Relaxed structures: SnPtO4

In SnPtO4, every Sn atom was replaced by Ge, Zr, Hf or Pb. Each began in the structure of SnPtO4, and the atoms and the lattice relaxed within its symmetry.

SnPtO4 (I41md), relaxed in HSE06 (VASP):
{"group": "I4_1md", "cell": {"a": 6.555, "c": 6.366}, "sites": [["O", "8b", 0, 0.307, 0.7503], ["O", "8b", 0, 0.3093, 0.2418], ["Pt", "4a", 0, 0, 0.7495], ["Sn", "4a", 0, 0, 0.2444]]}

SnPtO4 (I41md), relaxed in PBEsol (VASP):
{"group": "I4_1md", "cell": {"a": 6.555, "c": 6.426}, "sites": [["O", "8b", 0, 0.3073, 0.751], ["O", "8b", 0, 0.3098, 0.2411], ["Pt", "4a", 0, 0, 0.7496], ["Sn", "4a", 0, 0, 0.2443]]}

SnPtO4 (I41md), relaxed in r2SCAN (VASP):
{"group": "I4_1md", "cell": {"a": 6.577, "c": 6.416}, "sites": [["O", "8b", 0, 0.3075, 0.7495], ["O", "8b", 0, 0.3089, 0.2428], ["Pt", "4a", 0, 0, 0.7496], ["Sn", "4a", 0, 0, 0.2441]]}

SnPtO4 (I41md), relaxed in TM (VASP):
{"group": "I4_1md", "cell": {"a": 6.577, "c": 6.468}, "sites": [["O", "8b", 0, 0.3078, 0.7502], ["O", "8b", 0, 0.3096, 0.2419], ["Pt", "4a", 0, 0, 0.7496], ["Sn", "4a", 0, 0, 0.2443]]}

GePtO4 (I41md), relaxed in HSE06 (VASP):
{"group": "I4_1md", "cell": {"a": 6.328, "c": 6.018}, "sites": [["Ge", "4a", 0, 0, 0.2437], ["O", "8b", 0, 0.3065, 0.2588], ["O", "8b", 0, 0.3115, 0.7351], ["Pt", "4a", 0, 0, 0.7466]]}

GePtO4 (I41md), relaxed in PBEsol (VASP):
{"group": "I4_1md", "cell": {"a": 6.333, "c": 6.071}, "sites": [["Ge", "4a", 0, 0, 0.2435], ["O", "8b", 0, 0.3064, 0.2581], ["O", "8b", 0, 0.3114, 0.7358], ["Pt", "4a", 0, 0, 0.7469]]}

GePtO4 (I41md), relaxed in r2SCAN (VASP):
{"group": "I4_1md", "cell": {"a": 6.346, "c": 6.065}, "sites": [["Ge", "4a", 0, 0, 0.2434], ["O", "8b", 0, 0.3058, 0.2597], ["O", "8b", 0, 0.3117, 0.7344], ["Pt", "4a", 0, 0, 0.7467]]}

GePtO4 (I41md), relaxed in TM (VASP):
{"group": "I4_1md", "cell": {"a": 6.358, "c": 6.1}, "sites": [["Ge", "4a", 0, 0, 0.2438], ["O", "8b", 0, 0.3062, 0.2591], ["O", "8b", 0, 0.3118, 0.7347], ["Pt", "4a", 0, 0, 0.7468]]}

ZrPtO4 (I41md), relaxed in HSE06 (VASP):
{"group": "I4_1md", "cell": {"a": 6.678, "c": 6.359}, "sites": [["O", "8b", 0, 0.3021, 0.7512], ["O", "8b", 0, 0.3085, 0.2383], ["Pt", "4a", 0, 0, 0.7513], ["Zr", "4a", 0, 0, 0.2478]]}

ZrPtO4 (I41md), relaxed in PBEsol (VASP):
{"group": "I4_1md", "cell": {"a": 6.688, "c": 6.356}, "sites": [["O", "8b", 0, 0.3012, 0.7499], ["O", "8b", 0, 0.3085, 0.239], ["Pt", "4a", 0, 0, 0.7513], ["Zr", "4a", 0, 0, 0.2492]]}

ZrPtO4 (I41md), relaxed in TM (VASP):
{"group": "I4_1md", "cell": {"a": 6.71, "c": 6.421}, "sites": [["O", "8b", 0, 0.3023, 0.7499], ["O", "8b", 0, 0.3086, 0.2394], ["Pt", "4a", 0, 0, 0.7515], ["Zr", "4a", 0, 0, 0.2482]]}

HfPtO4 (I41md), relaxed in HSE06 (VASP) (doubtful: two programs disagree under PBEsol):
{"group": "I4_1md", "cell": {"a": 6.652, "c": 6.309}, "sites": [["Hf", "4a", 0, 0, 0.2463], ["O", "8b", 0, 0.3029, 0.7495], ["O", "8b", 0, 0.3074, 0.241], ["Pt", "4a", 0, 0, 0.751]]}

HfPtO4 (I41md), relaxed in TM (VASP):
{"group": "I4_1md", "cell": {"a": 6.681, "c": 6.361}, "sites": [["Hf", "4a", 0, 0, 0.2461], ["O", "8b", 0, 0.3032, 0.7479], ["O", "8b", 0, 0.3071, 0.2426], ["Pt", "4a", 0, 0, 0.7512]]}

PbPtO4 (I41md), relaxed in PBEsol (VASP):
{"group": "I4_1md", "cell": {"a": 6.688, "c": 6.651}, "sites": [["O", "8b", 0, 0.3046, 0.761], ["O", "8b", 0, 0.3151, 0.2297], ["Pb", "4a", 0, 0, 0.2463], ["Pt", "4a", 0, 0, 0.7506]]}

PbPtO4 (I41md), relaxed in r2SCAN (VASP):
{"group": "I4_1md", "cell": {"a": 6.712, "c": 6.647}, "sites": [["O", "8b", 0, 0.3049, 0.7596], ["O", "8b", 0, 0.3143, 0.2312], ["Pb", "4a", 0, 0, 0.2461], ["Pt", "4a", 0, 0, 0.7506]]}

PbPtO4 (I41md), relaxed in TM (VASP):
{"group": "I4_1md", "cell": {"a": 6.711, "c": 6.705}, "sites": [["O", "8b", 0, 0.3051, 0.7603], ["O", "8b", 0, 0.3151, 0.2303], ["Pb", "4a", 0, 0, 0.2464], ["Pt", "4a", 0, 0, 0.7505]]}

PbPtO4 (I41md), held on the lattice of SnPtO4, relaxed in HSE06 (VASP):
{"group": "I4_1md", "cell": {"a": 6.555, "c": 6.367}, "sites": [["O", "8b", 0, 0.303, 0.758], ["O", "8b", 0, 0.3121, 0.2327], ["Pb", "4a", 0, 0, 0.2472], ["Pt", "4a", 0, 0, 0.7496]]}

PbPtO4 (I41md), held on the lattice of SnPtO4, relaxed in PBEsol (VASP):
{"group": "I4_1md", "cell": {"a": 6.555, "c": 6.426}, "sites": [["O", "8b", 0, 0.303, 0.7594], ["O", "8b", 0, 0.313, 0.2312], ["Pb", "4a", 0, 0, 0.2474], ["Pt", "4a", 0, 0, 0.7495]]}

PbPtO4 (I41md), held on the lattice of SnPtO4, relaxed in r2SCAN (VASP):
{"group": "I4_1md", "cell": {"a": 6.577, "c": 6.416}, "sites": [["O", "8b", 0, 0.3031, 0.7583], ["O", "8b", 0, 0.3121, 0.2324], ["Pb", "4a", 0, 0, 0.2472], ["Pt", "4a", 0, 0, 0.7497]]}

PbPtO4 (I41md), held on the lattice of SnPtO4, relaxed in TM (VASP):
{"group": "I4_1md", "cell": {"a": 6.577, "c": 6.468}, "sites": [["O", "8b", 0, 0.3034, 0.7589], ["O", "8b", 0, 0.3129, 0.2317], ["Pb", "4a", 0, 0, 0.2474], ["Pt", "4a", 0, 0, 0.7495]]}
